Relaxed structures from a DFT study of these cases:
- Ti on In's site with added H near the interface of amorphous Al2O3 on bixbyite In2O3(001)
- Ti on In's site near the interface of amorphous Al2O3 on bixbyite In2O3(001)

They can include metastable forms and reference structures, such as a clean host or a free molecule. Learned potentials proposed many of the starting structures, and made any amorphous part.

A periodic cell (Al44HIn47O138Ti, charge +2), relaxed in r2SCAN:
231
Lattice="10.1571 0 0 0 10.1571 0 0 0 26.5713" pbc="T T T"
O 6.496 4.035 0.13
O 1.976 4.542 0.29
O 3.885 9.488 0.35
In 2.689 7.783 0.939
In 7.885 2.704 1.11
In 0.086 4.98 1.069
In 7.6 7.764 1.128
In 0.219 9.841 1.053
In 5.301 0.586 1.239
In 2.712 2.795 1.227
In 5.348 5.439 1.248
O 9.323 1.247 2.102
O 6.314 9.107 2.136
O 4.206 4.046 2.244
O 1.196 6.443 2.152
O 4.007 6.802 2.336
O 1.719 9.177 2.416
O 3.67 1.348 2.55
O 8.751 4.14 2.493
O 6.795 6.346 2.528
O 9.072 8.662 2.474
O 6.512 1.751 2.632
O 1.387 3.63 2.693
In 7.83 0.127 3.308
In 2.656 5.253 3.3
In 0.48 7.77 3.639
In 9.98 2.68 3.668
In 5.522 7.766 3.65
In 4.918 2.684 3.754
In 2.661 0.167 3.974
In 7.797 5.23 4.051
O 6.439 3.688 4.838
O 9.117 6.811 4.832
O 4.012 8.736 4.754
O 8.74 1.272 4.878
O 1.344 1.715 4.851
O 3.651 4.149 4.929
O 1.736 6.351 4.895
O 6.8 9.199 4.862
O 6.329 6.445 5.248
O 1.253 9.115 5.212
O 4.094 1.348 5.289
O 9.211 4.033 5.288
In 0.147 0.496 6.2
In 2.684 2.713 6.219
In 7.763 2.687 6.209
In 5.219 4.908 6.225
In 0.168 5.588 6.215
In 2.684 7.79 6.189
In 7.759 7.782 6.196
In 5.23 9.969 6.181
O 6.324 1.357 7.193
O 4.113 6.453 7.199
O 9.189 9.125 7.184
O 1.263 4.058 7.282
O 3.654 9.209 7.546
O 1.701 1.292 7.595
O 6.789 4.112 7.576
O 8.754 6.375 7.619
O 1.352 6.838 7.65
O 6.423 8.74 7.628
O 9.081 1.728 7.667
O 4.001 3.681 7.712
In 7.744 0.143 8.384
In 2.689 5.284 8.408
In 0.463 2.687 8.734
In 4.888 7.798 8.735
In 9.976 7.808 8.74
In 5.554 2.692 8.76
In 2.692 0.175 9.081
In 7.767 5.231 9.073
O 6.779 1.246 9.939
O 6.459 6.815 9.864
O 1.331 8.79 9.896
O 8.729 9.175 9.948
O 3.988 1.755 9.95
O 9.199 3.707 9.955
O 3.655 6.385 9.954
O 1.582 4.346 10.097
O 6.408 4.051 10.33
O 4.099 9.156 10.311
O 1.223 1.41 10.36
O 9.329 6.334 10.431
In 7.796 2.638 11.215
Ti 0.212 4.946 11.192
In 5.172 0.533 11.336
In 5.228 5.589 11.266
In 2.697 7.827 11.274
In 7.715 7.824 11.303
In 0.123 10.001 11.318
In 2.63 2.66 11.378
O 4.055 4.035 12.132
H 8.021 5.09 12.058
O 1.163 6.355 12.237
O 6.261 9.125 12.261
O 9.167 1.444 12.405
O 8.7 4.457 12.406
O 6.414 1.841 12.62
O 1.143 3.707 12.635
O 6.851 6.285 12.586
O 4.022 6.859 12.674
O 9.089 8.801 12.657
O 1.679 9.139 12.665
O 3.581 1.302 12.852
In 2.688 5.272 13.353
In 7.635 0.143 13.471
In 0.4 7.704 13.802
In 4.897 2.719 13.876
In 10.046 2.653 13.989
In 5.483 7.738 13.962
In 2.563 0.015 14.306
In 7.83 5.348 14.308
O 3.726 4.197 14.767
O 8.897 7.02 14.876
O 6.964 8.939 14.898
O 4.153 9.015 15.014
O 1.082 1.362 15.091
O 6.696 3.567 15.094
O 8.684 1.136 15.203
O 5.811 1.204 15.164
O 9.348 4.172 15.241
O 2.053 6.282 15.174
O 6.017 6.105 15.255
O 1.088 8.883 15.442
Al 7.234 1.987 15.796
Al 8.005 8.104 15.989
Al 4.787 0.115 16.098
Al 10.155 0.145 16.13
O 3.357 1.151 16.247
Al 6.005 4.721 16.312
Al 3.017 4.883 16.264
O 1.557 3.826 16.366
Al 0.027 4.742 16.71
Al 1.638 7.274 16.662
Al 1.934 2.067 16.761
O 9.132 9.072 16.957
O 4.585 4.053 17.092
O 0.079 6.469 17.167
O 7.477 4.848 17.376
O 7.066 7.563 17.352
O 0.644 1.059 17.545
O 7.271 2.049 17.544
O 2.82 6.094 17.583
O 5.595 9.868 17.573
O 1.45 8.473 18.016
O 9.752 3.894 18.286
O 2.438 2.784 18.449
Al 7.993 3.423 18.441
Al 7.612 6.292 18.413
Al 9.863 8.141 18.407
Al 4.162 3.185 18.573
Al 5.856 8.263 18.587
Al 6.497 0.793 18.726
O 4.131 7.96 18.932
Al 0.76 0.705 19.302
Al 2.606 8.708 19.339
O 4.995 1.789 19.36
Al 1.084 3.591 19.354
Al 3.316 6.193 19.38
O 6.22 6.581 19.392
O 8.915 6.941 19.457
O 4.276 4.562 19.646
O 6.814 9.39 19.606
O 9.742 9.538 19.626
O 2.464 0.262 19.75
O 6.919 3.918 19.712
O 7.711 1.455 20.003
O 0.303 2.2 20.176
O 1.861 4.908 20.207
O 2.106 7.33 20.294
Al 5.946 5.331 20.611
Al 8.23 9.839 20.674
Al 3.947 1.008 20.78
Al 6.509 2.575 20.922
O 4.301 6.265 21.209
Al 8.581 6.787 21.275
Al 3.719 4.242 21.429
O 3.116 2.482 21.501
Al 9.299 2.281 21.599
Al 1.67 6.172 21.64
O 5.559 1.228 21.727
O 7.318 5.682 21.739
O 5.466 3.947 21.787
O 7.908 8.376 21.805
O 3.753 9.502 21.767
O 9.176 0.548 22.018
O 10.065 6.12 22.012
O 7.784 2.962 22.095
Al 4.005 7.721 22.196
O 0.175 3.4 22.522
O 2.504 4.685 22.664
Al 1.856 2.868 22.826
O 1.505 0.983 22.941
O 2.413 7.359 22.859
Al 6.958 4.242 23.092
Al 2.946 0.001 23.201
Al 0.018 0.084 23.402
Al 9.976 4.964 23.418
Al 6.956 8.3 23.352
Al 5.746 1.193 23.477
O 5.232 7.744 23.492
O 0.125 8.58 23.955
O 6.916 10.03 23.983
O 4.121 0.935 24.116
O 6.185 2.737 24.161
O 8.449 4.674 24.177
O 6.137 5.396 24.174
O 7.964 7.38 24.443
Al 1.771 7.715 24.537
O 1.688 3.169 24.61
O 0.875 5.886 24.573
O 2.509 9.362 24.66
O 9.509 1.069 24.781
Al 4.848 6.375 24.89
Al 2.346 4.891 25.176
O 4.127 4.602 25.319
Al 7.505 5.799 25.266
Al 7.941 0.365 25.375
Al 9.464 7.782 25.396
O 3.15 6.824 25.453
Al 0.487 2.265 25.571
Al 5.289 3.284 25.572
Al 3.245 0.486 25.747
O 6.037 6.748 26.295
O 0.891 8.086 26.333
O 8.625 9.159 26.311
O 4.239 2.021 26.434
O 1.609 1.184 26.531
O 6.962 1.181 26.525
O 8.805 6.347 26.55
O 9.612 3.236 26.567

A periodic cell (Al44HIn47O138Ti, charge +2), relaxed in r2SCAN:
231
Lattice="10.1571 0 0 0 10.1571 0 0 0 26.5713" pbc="T T T"
O 6.492 4.028 0.134
O 1.974 4.545 0.281
O 3.882 9.485 0.348
In 2.688 7.779 0.929
In 0.216 9.837 1.044
In 7.883 2.7 1.106
In 0.083 4.98 1.055
In 7.594 7.762 1.118
In 5.298 0.584 1.233
In 2.708 2.797 1.216
In 5.341 5.436 1.239
O 9.321 1.242 2.101
O 6.31 9.105 2.133
O 4.201 4.047 2.244
O 1.191 6.437 2.151
O 4.002 6.8 2.334
O 1.715 9.171 2.408
O 3.666 1.35 2.542
O 8.752 4.138 2.49
O 6.79 6.344 2.523
O 9.066 8.657 2.469
O 6.509 1.749 2.63
O 1.387 3.625 2.69
In 7.826 0.124 3.301
In 2.651 5.25 3.297
In 0.472 7.765 3.629
In 5.519 7.764 3.643
In 4.915 2.682 3.746
In 9.977 2.679 3.661
In 2.656 0.168 3.958
In 7.798 5.232 4.042
O 4.009 8.741 4.744
O 1.338 1.713 4.849
O 6.439 3.686 4.831
O 9.112 6.812 4.834
O 8.733 1.273 4.873
O 3.646 4.149 4.934
O 1.731 6.344 4.899
O 6.796 9.199 4.859
O 6.333 6.444 5.243
O 1.243 9.116 5.194
O 4.091 1.345 5.281
O 9.21 4.031 5.289
In 0.133 0.485 6.185
In 2.685 2.699 6.213
In 7.754 2.685 6.205
In 5.234 4.903 6.214
In 0.152 5.59 6.215
In 2.676 7.809 6.169
In 7.754 7.786 6.198
In 5.229 9.97 6.179
O 6.315 1.36 7.197
O 4.13 6.473 7.176
O 9.183 9.125 7.186
O 1.25 4.048 7.312
O 3.646 9.209 7.541
O 1.695 1.277 7.583
O 6.799 4.119 7.58
O 8.755 6.377 7.634
O 1.343 6.851 7.63
O 6.414 8.743 7.628
O 9.064 1.72 7.659
O 4.01 3.679 7.696
In 2.704 5.305 8.296
In 7.731 0.143 8.398
In 0.442 2.643 8.717
In 4.875 7.802 8.741
In 5.564 2.701 8.774
In 9.966 7.811 8.752
In 2.692 0.174 9.082
In 7.758 5.252 9.094
O 6.804 1.284 9.948
O 6.42 6.82 9.863
O 1.322 8.792 9.898
O 8.714 9.169 9.947
O 3.99 1.75 9.953
O 9.296 3.738 9.975
O 3.598 6.336 9.965
O 1.687 4.477 10.197
O 1.224 1.422 10.345
O 6.434 4.061 10.329
O 4.094 9.148 10.306
O 9.249 6.352 10.477
H 2.388 5.046 10.577
In 5.193 0.543 11.331
In 7.806 2.695 11.269
In 5.246 5.593 11.296
In 2.683 7.846 11.294
In 7.694 7.817 11.325
In 0.101 10.005 11.322
In 2.639 2.596 11.443
Ti 10.141 4.956 11.378
O 4.054 4.043 12.112
O 1.107 6.339 12.269
O 6.258 9.15 12.253
O 9.165 1.427 12.388
O 8.823 4.325 12.511
O 6.412 1.858 12.629
O 6.766 6.367 12.623
O 1.237 3.678 12.67
O 3.976 6.86 12.673
O 9.078 8.8 12.659
O 1.664 9.156 12.662
O 3.609 1.276 12.866
In 2.673 5.262 13.378
In 7.631 0.146 13.479
In 0.38 7.718 13.816
In 4.908 2.719 13.899
In 10.022 2.699 13.967
In 5.476 7.726 13.966
In 7.83 5.331 14.182
In 2.552 0.018 14.323
O 3.739 4.197 14.772
O 8.885 6.994 14.859
O 6.959 8.937 14.896
O 4.151 9.013 15.014
O 1.068 1.383 15.078
O 6.703 3.566 15.08
O 8.681 1.136 15.197
O 5.818 1.204 15.175
O 2.082 6.289 15.193
O 9.325 4.178 15.266
O 6.045 6.107 15.25
O 1.086 8.894 15.438
Al 7.244 1.996 15.797
Al 7.996 8.079 15.975
Al 4.788 0.113 16.097
Al 10.139 0.158 16.116
O 3.353 1.154 16.233
Al 6.038 4.728 16.3
Al 3.034 4.888 16.273
O 1.563 3.842 16.368
Al 1.927 2.078 16.743
Al 0.021 4.751 16.71
Al 1.654 7.271 16.673
O 9.129 9.064 16.937
O 4.611 4.062 17.088
O 0.087 6.481 17.168
O 7.487 4.85 17.389
O 7.062 7.566 17.355
O 0.641 1.065 17.535
O 7.283 2.053 17.547
O 2.831 6.094 17.6
O 5.59 9.873 17.578
O 1.456 8.48 18.013
O 9.763 3.905 18.296
O 2.45 2.787 18.44
Al 8.004 3.431 18.444
Al 7.609 6.296 18.416
Al 9.863 8.139 18.388
Al 4.175 3.192 18.563
Al 5.858 8.27 18.588
Al 6.504 0.797 18.723
O 4.135 7.967 18.943
Al 0.761 0.704 19.288
Al 2.605 8.708 19.341
O 5.004 1.796 19.361
Al 1.097 3.588 19.353
Al 3.34 6.202 19.385
O 6.221 6.586 19.401
O 8.917 6.943 19.454
O 4.288 4.564 19.643
O 6.819 9.394 19.604
O 9.743 9.537 19.613
O 2.465 0.263 19.747
O 6.927 3.916 19.718
O 7.718 1.455 20.008
O 0.31 2.196 20.171
O 1.882 4.888 20.233
O 2.105 7.323 20.29
Al 5.948 5.324 20.609
Al 8.236 9.836 20.666
Al 3.945 1.01 20.773
Al 6.507 2.572 20.92
O 4.297 6.263 21.208
Al 8.58 6.784 21.268
Al 3.708 4.242 21.422
O 3.113 2.48 21.501
Al 9.294 2.277 21.586
Al 1.671 6.17 21.638
O 5.556 1.226 21.725
O 7.318 5.68 21.742
O 5.461 3.945 21.787
O 7.911 8.374 21.8
O 3.752 9.5 21.765
O 9.179 0.544 22.013
O 10.065 6.117 22.007
O 7.781 2.956 22.097
Al 4.004 7.721 22.192
O 0.174 3.396 22.517
O 2.511 4.682 22.686
Al 1.854 2.864 22.824
O 1.504 0.981 22.943
O 2.412 7.358 22.856
Al 6.956 4.239 23.087
Al 2.946 -0.001 23.198
Al 6.957 8.297 23.344
Al 0.018 0.082 23.397
Al 9.973 4.96 23.41
Al 5.745 1.19 23.473
O 5.233 7.739 23.489
O 0.124 8.578 23.953
O 6.914 10.025 23.979
O 4.121 0.931 24.116
O 6.184 2.733 24.162
O 8.449 4.67 24.174
O 6.135 5.389 24.176
O 7.963 7.378 24.439
Al 1.769 7.713 24.53
O 1.684 3.163 24.61
O 0.868 5.886 24.57
O 2.508 9.359 24.657
O 9.506 1.063 24.779
Al 4.848 6.375 24.884
Al 2.345 4.886 25.159
O 4.127 4.602 25.328
Al 7.506 5.797 25.258
Al 7.939 0.36 25.369
O 3.149 6.824 25.447
Al 9.464 7.776 25.389
Al 0.483 2.259 25.566
Al 5.288 3.282 25.569
Al 3.243 0.482 25.742
O 6.036 6.748 26.293
O 0.888 8.082 26.332
O 8.624 9.154 26.306
O 4.237 2.019 26.432
O 1.606 1.181 26.529
O 6.963 1.174 26.525
O 8.803 6.343 26.546
O 9.61 3.229 26.567

A periodic cell (Al44HIn47O138Ti, charge +2), relaxed in r2SCAN:
231
Lattice="10.1571 0 0 0 10.1571 0 0 0 26.5713" pbc="T T T"
O 9.617 3.233 -0.002
O 6.494 4.028 0.137
O 1.982 4.537 0.294
O 3.889 9.486 0.355
In 2.693 7.782 0.943
In 7.889 2.701 1.113
In 0.09 4.974 1.077
In 7.607 7.761 1.132
In 0.225 9.84 1.059
In 5.306 0.584 1.243
In 2.716 2.79 1.235
In 5.356 5.437 1.255
O 9.327 1.245 2.106
O 6.318 9.103 2.138
O 4.209 4.045 2.247
O 1.199 6.441 2.155
O 4.011 6.8 2.339
O 1.723 9.175 2.42
O 8.751 4.139 2.497
O 6.8 6.347 2.535
O 9.076 8.66 2.478
O 3.673 1.344 2.555
O 6.516 1.749 2.635
O 1.387 3.629 2.696
In 7.832 0.125 3.313
In 2.658 5.252 3.304
In 0.48 7.767 3.646
In 9.981 2.679 3.674
In 5.522 7.766 3.655
In 4.922 2.681 3.759
In 2.663 0.163 3.982
In 7.794 5.227 4.059
O 6.438 3.686 4.846
O 9.113 6.81 4.839
O 4.011 8.731 4.763
O 8.74 1.272 4.883
O 1.345 1.712 4.854
O 3.652 4.148 4.929
O 1.733 6.349 4.899
O 6.797 9.199 4.864
O 1.252 9.111 5.218
O 4.096 1.347 5.295
O 9.209 4.031 5.29
O 6.321 6.444 5.256
In 0.146 0.495 6.204
In 2.685 2.715 6.222
In 7.766 2.687 6.219
In 5.209 4.907 6.234
In 0.164 5.585 6.221
In 2.679 7.782 6.199
In 7.754 7.784 6.201
In 5.229 9.968 6.19
O 6.329 1.356 7.202
O 4.095 6.441 7.218
O 9.182 9.13 7.187
O 1.261 4.055 7.274
O 1.707 1.284 7.593
O 6.785 4.114 7.576
O 8.743 6.374 7.627
O 6.419 8.745 7.633
O 3.645 9.207 7.552
O 9.09 1.73 7.677
O 3.993 3.68 7.721
O 1.343 6.827 7.659
In 7.743 0.15 8.406
In 2.664 5.268 8.45
In 0.485 2.678 8.738
In 4.878 7.792 8.728
In 9.968 7.809 8.731
In 5.555 2.692 8.762
In 2.689 0.182 9.089
In 7.729 5.248 9.081
O 9.154 3.692 9.933
O 6.437 6.819 9.86
O 1.33 8.77 9.911
O 8.722 9.152 9.949
O 6.787 1.268 9.958
O 3.992 1.767 9.958
O 3.638 6.387 9.982
O 1.544 4.24 10.1
O 6.373 4.058 10.325
O 4.123 9.181 10.298
O 1.235 1.401 10.375
O 9.31 6.307 10.449
Ti 0.038 4.747 11.221
In 5.176 0.559 11.348
In 7.746 2.686 11.282
In 5.223 5.591 11.29
In 7.684 7.812 11.311
In 2.756 7.896 11.292
In 0.118 10.002 11.325
In 2.652 2.706 11.369
H 0.361 6.909 11.476
O 0.99 6.466 12.099
O 4.084 4.053 12.208
O 6.248 9.14 12.259
O 9.163 1.405 12.386
O 8.839 4.224 12.493
O 6.76 6.363 12.608
O 9.091 8.763 12.646
O 6.398 1.831 12.657
O 1.254 3.828 12.673
O 3.953 6.858 12.705
O 1.676 9.151 12.668
O 3.566 1.338 12.86
In 2.693 5.29 13.439
In 7.649 0.128 13.462
In 4.892 2.738 13.9
In 9.988 2.746 13.921
In 0.381 7.764 13.905
In 5.474 7.74 13.976
In 7.851 5.336 14.135
In 2.526 0.072 14.311
O 3.782 4.279 14.853
O 8.84 7.017 14.867
O 6.933 8.976 14.912
O 1.821 6.497 14.964
O 4.12 9.025 15.008
O 1.04 1.479 15.071
O 6.713 3.569 15.065
O 8.656 1.138 15.196
O 5.769 1.237 15.202
O 6.063 6.115 15.243
O 9.325 4.206 15.256
O 1.048 9.039 15.446
Al 7.22 1.993 15.793
Al 7.967 8.098 15.98
Al 4.759 0.116 16.101
Al 10.089 0.207 16.117
O 3.32 1.162 16.227
Al 6.073 4.734 16.283
O 1.572 3.874 16.355
Al 3.146 4.703 16.434
Al 1.655 7.268 16.623
Al 1.889 2.079 16.716
Al 0.015 4.77 16.694
O 9.109 9.074 16.947
O 4.698 3.993 17.143
O 0.101 6.489 17.165
O 7.503 4.857 17.389
O 7.042 7.563 17.354
O 0.621 1.087 17.541
O 7.286 2.046 17.546
O 2.869 6.097 17.489
O 5.568 9.872 17.583
O 1.477 8.463 17.984
O 9.767 3.9 18.273
O 2.469 2.819 18.404
Al 8.006 3.43 18.433
Al 7.615 6.305 18.413
Al 9.878 8.139 18.37
Al 4.205 3.147 18.616
Al 5.854 8.262 18.585
Al 6.518 0.782 18.719
O 4.131 7.934 18.92
Al 0.768 0.705 19.289
Al 1.095 3.597 19.329
Al 2.614 8.71 19.317
O 5.019 1.761 19.386
Al 3.319 6.192 19.375
O 6.231 6.579 19.405
O 8.927 6.947 19.445
O 4.281 4.556 19.648
O 6.83 9.38 19.595
O 9.763 9.53 19.609
O 2.478 0.264 19.732
O 6.925 3.897 19.712
O 7.73 1.438 20.011
O 0.328 2.205 20.164
O 1.86 4.938 20.151
O 2.117 7.341 20.285
Al 5.967 5.321 20.612
Al 8.251 9.827 20.663
Al 3.963 0.992 20.794
Al 6.527 2.556 20.928
O 4.307 6.256 21.211
Al 8.594 6.784 21.263
Al 3.745 4.243 21.437
O 3.132 2.481 21.493
Al 9.31 2.273 21.584
Al 1.677 6.175 21.623
O 5.573 1.219 21.741
O 7.339 5.672 21.736
O 5.484 3.94 21.79
O 7.921 8.371 21.799
O 3.76 9.499 21.768
O 9.202 0.539 22.006
O 10.077 6.118 22.003
O 7.798 2.949 22.1
Al 4.014 7.715 22.195
O 0.182 3.396 22.509
O 2.496 4.684 22.628
Al 1.861 2.867 22.815
O 1.521 0.983 22.941
O 2.421 7.357 22.854
Al 6.977 4.234 23.096
Al 2.958 10.153 23.206
Al 6.969 8.297 23.348
Al 0.032 0.083 23.4
Al 9.991 4.961 23.41
Al 5.76 1.187 23.489
O 5.244 7.74 23.489
O 0.135 8.579 23.956
O 6.931 10.024 23.985
O 4.133 0.929 24.123
O 6.197 2.734 24.167
O 8.466 4.672 24.176
O 6.152 5.392 24.174
O 7.976 7.38 24.443
Al 1.78 7.71 24.534
O 1.69 3.177 24.6
O 0.887 5.885 24.568
O 2.519 9.356 24.662
O 9.518 1.069 24.778
Al 4.859 6.368 24.889
Al 2.351 4.893 25.185
O 4.13 4.595 25.3
Al 7.519 5.8 25.263
Al 7.954 0.363 25.377
Al 9.475 7.782 25.398
O 3.159 6.819 25.453
Al 0.495 2.268 25.568
Al 5.292 3.28 25.573
Al 3.251 0.483 25.751
O 6.045 6.741 26.296
O 0.9 8.083 26.335
O 8.636 9.158 26.314
O 4.243 2.019 26.438
O 1.615 1.185 26.528
O 6.97 1.176 26.526
O 8.814 6.346 26.551

A periodic cell (Al44HIn47O138Ti, charge +2), relaxed in HSE06:
231
Lattice="10.1571 0 0 0 10.1571 0 0 0 26.5713" pbc="T T T"
O 9.596 3.236 0.008
O 6.449 3.999 0.182
O 1.959 4.518 0.287
O 3.875 9.504 0.368
In 2.69 7.796 0.947
In 7.877 2.7 1.121
In 0.084 4.972 1.079
In 7.61 7.769 1.141
In 0.218 9.849 1.072
In 5.299 0.588 1.246
In 2.715 2.798 1.242
In 5.357 5.442 1.269
O 9.318 1.249 2.118
O 6.317 9.106 2.14
O 1.19 6.436 2.16
O 4.195 4.06 2.261
O 4.007 6.805 2.337
O 1.713 9.179 2.426
O 8.75 4.139 2.501
O 6.799 6.354 2.539
O 9.073 8.67 2.488
O 3.67 1.354 2.562
O 6.503 1.741 2.643
O 1.387 3.629 2.703
In 7.827 0.132 3.317
In 2.65 5.254 3.308
In 0.48 7.769 3.643
In 9.981 2.682 3.676
In 5.524 7.773 3.655
In 4.915 2.689 3.76
In 2.663 0.17 3.981
In 7.799 5.232 4.059
O 6.438 3.693 4.843
O 9.118 6.81 4.84
O 4.016 8.741 4.758
O 8.744 1.278 4.882
O 1.345 1.715 4.86
O 3.652 4.149 4.94
O 1.735 6.356 4.898
O 6.798 9.201 4.867
O 1.258 9.119 5.213
O 4.094 1.351 5.294
O 9.21 4.039 5.292
O 6.332 6.447 5.25
In 0.148 0.499 6.2
In 2.686 2.715 6.225
In 7.764 2.692 6.21
In 5.219 4.912 6.226
In 0.169 5.591 6.219
In 2.686 7.794 6.188
In 7.759 7.785 6.197
In 5.231 9.974 6.184
O 6.329 1.361 7.194
O 4.112 6.457 7.2
O 9.187 9.131 7.183
O 1.267 4.062 7.29
O 3.657 9.211 7.547
O 1.7 1.297 7.6
O 6.79 4.115 7.577
O 8.757 6.382 7.624
O 1.352 6.84 7.645
O 6.423 8.749 7.627
O 9.084 1.73 7.664
O 4.003 3.689 7.716
In 7.746 0.149 8.38
In 2.69 5.293 8.407
In 0.459 2.691 8.732
In 4.889 7.803 8.731
In 9.98 7.814 8.734
In 5.556 2.698 8.756
In 2.695 0.18 9.078
In 7.769 5.235 9.072
O 6.783 1.259 9.931
O 3.992 1.756 9.95
O 3.659 6.396 9.949
O 6.462 6.818 9.859
O 1.333 8.799 9.892
O 8.733 9.176 9.937
O 9.201 3.71 9.957
O 1.572 4.369 10.101
O 6.41 4.06 10.323
O 4.098 9.164 10.306
O 1.228 1.421 10.357
O 9.344 6.333 10.427
In 7.79 2.648 11.212
Ti 0.215 4.954 11.189
In 5.176 0.54 11.326
In 5.229 5.595 11.261
In 2.701 7.835 11.27
In 7.711 7.834 11.293
In 0.124 10.009 11.304
In 2.633 2.667 11.378
O 4.047 4.049 12.124
H 8.023 5.108 12.052
O 6.271 9.14 12.247
O 1.164 6.354 12.252
O 9.161 1.453 12.397
O 8.696 4.474 12.395
O 6.41 1.843 12.613
O 1.142 3.708 12.627
O 6.852 6.294 12.573
O 9.088 8.816 12.634
O 4.025 6.865 12.668
O 1.677 9.145 12.652
O 3.581 1.31 12.847
In 2.697 5.279 13.356
In 7.637 0.149 13.463
In 0.385 7.725 13.778
In 4.896 2.713 13.873
In 10.054 2.648 13.978
In 5.49 7.74 13.953
In 2.565 0.011 14.297
In 7.836 5.349 14.3
O 3.736 4.193 14.761
O 8.898 7.022 14.852
O 6.973 8.935 14.878
O 4.169 9.032 14.986
O 1.077 1.351 15.076
O 6.7 3.569 15.091
O 8.681 1.135 15.193
O 5.812 1.215 15.167
O 9.35 4.163 15.224
O 6.035 6.106 15.243
O 2.083 6.262 15.191
O 1.089 8.873 15.42
Al 7.239 1.991 15.796
Al 8.006 8.098 15.976
Al 0.007 0.135 16.117
Al 4.79 0.119 16.09
O 3.351 1.143 16.227
Al 6.002 4.721 16.301
Al 3.014 4.878 16.259
O 1.558 3.811 16.356
Al 0.026 4.725 16.696
Al 1.629 7.242 16.668
Al 1.937 2.059 16.754
O 9.138 9.065 16.94
O 4.586 4.058 17.09
O 0.067 6.449 17.146
O 7.068 7.57 17.346
O 7.469 4.853 17.376
O 0.655 1.045 17.534
O 7.274 2.051 17.546
O 2.809 6.076 17.594
O 5.589 9.875 17.571
O 1.442 8.451 18.013
O 9.748 3.889 18.274
O 2.439 2.78 18.441
Al 7.987 3.433 18.435
Al 7.611 6.3 18.407
Al 9.853 8.153 18.399
Al 4.16 3.191 18.572
Al 5.854 8.269 18.584
Al 6.49 0.8 18.729
O 4.129 7.956 18.922
Al 0.763 0.707 19.294
Al 1.084 3.591 19.343
Al 2.604 8.7 19.331
O 4.989 1.793 19.362
Al 3.31 6.188 19.382
O 6.223 6.586 19.389
O 8.914 6.95 19.449
O 4.278 4.563 19.646
O 6.814 9.397 19.598
O 9.737 9.547 19.614
O 2.461 0.252 19.747
O 6.922 3.918 19.714
O 7.702 1.454 20.015
O 0.299 2.202 20.163
O 1.861 4.91 20.193
O 2.116 7.331 20.3
Al 5.946 5.335 20.609
Al 8.23 9.844 20.668
Al 3.941 1.012 20.785
Al 6.504 2.581 20.927
O 4.297 6.265 21.206
Al 8.579 6.793 21.27
Al 3.717 4.244 21.423
O 3.109 2.486 21.499
Al 9.29 2.281 21.588
Al 1.676 6.171 21.639
O 5.548 1.241 21.733
O 7.319 5.687 21.734
O 5.465 3.956 21.787
O 7.906 8.382 21.8
O 3.75 9.509 21.776
O 9.185 0.549 22.014
O 10.068 6.127 22.004
O 7.778 2.963 22.101
Al 4.001 7.723 22.196
O 0.167 3.404 22.506
O 2.493 4.684 22.647
Al 1.844 2.874 22.819
O 2.416 7.358 22.864
O 1.507 0.99 22.95
Al 6.962 4.251 23.095
Al 2.95 0.01 23.21
Al 6.951 8.318 23.348
Al 0.02 0.096 23.408
Al 9.989 4.971 23.409
Al 5.741 1.208 23.483
O 5.236 7.743 23.486
O 0.134 8.594 23.968
O 6.912 10.044 23.985
O 4.12 0.943 24.128
O 6.179 2.749 24.173
O 8.457 4.704 24.168
O 6.147 5.402 24.186
O 7.968 7.42 24.447
Al 1.779 7.718 24.543
O 1.663 3.183 24.6
O 0.887 5.892 24.567
O 2.518 9.366 24.665
O 9.504 1.077 24.785
Al 4.848 6.369 24.901
Al 2.337 4.889 25.182
Al 7.519 5.844 25.246
O 4.117 4.605 25.301
Al 7.939 0.37 25.38
Al 9.473 7.809 25.407
O 3.155 6.831 25.472
Al 0.48 2.276 25.579
Al 5.276 3.287 25.582
Al 3.238 0.494 25.756
O 6.044 6.735 26.304
O 0.897 8.1 26.346
O 8.632 9.174 26.328
O 4.226 2.024 26.444
O 1.599 1.195 26.54
O 6.962 1.175 26.538
O 8.808 6.366 26.548
